Relaxed structures: NiAl with Pt on 2 of 10 Ni sites

The cell and atoms relaxed within their starting symmetry. The learned potential PET-MAD chose the sites of any additives.

The crystal (Al10Ni8Pt2), relaxed in r2SCAN:
{"group": "P-1", "cell": {"a": 6.505, "b": 6.506, "c": 6.511, "alpha": 78.52, "beta": 66.34, "gamma": 89.96}, "sites": [["Al", "1e", 0.5, 0.5, 0], ["Al", "1f", 0.5, 0, 0.5], ["Al", "2i", 0.0932, 0.8035, 0.4926], ["Al", "2i", 0.1079, 0.287, 0.9998], ["Al", "2i", 0.288, 0.3947, 0.4994], ["Al", "2i", 0.3009, 0.9053, 0.0063], ["Ni", "2i", 0.1024, 0.0492, 0.7514], ["Ni", "2i", 0.1035, 0.5496, 0.2442], ["Ni", "2i", 0.3011, 0.1488, 0.2521], ["Ni", "2i", 0.4946, 0.7503, 0.2533], ["Pt", "2i", 0.2956, 0.6481, 0.7491]]}
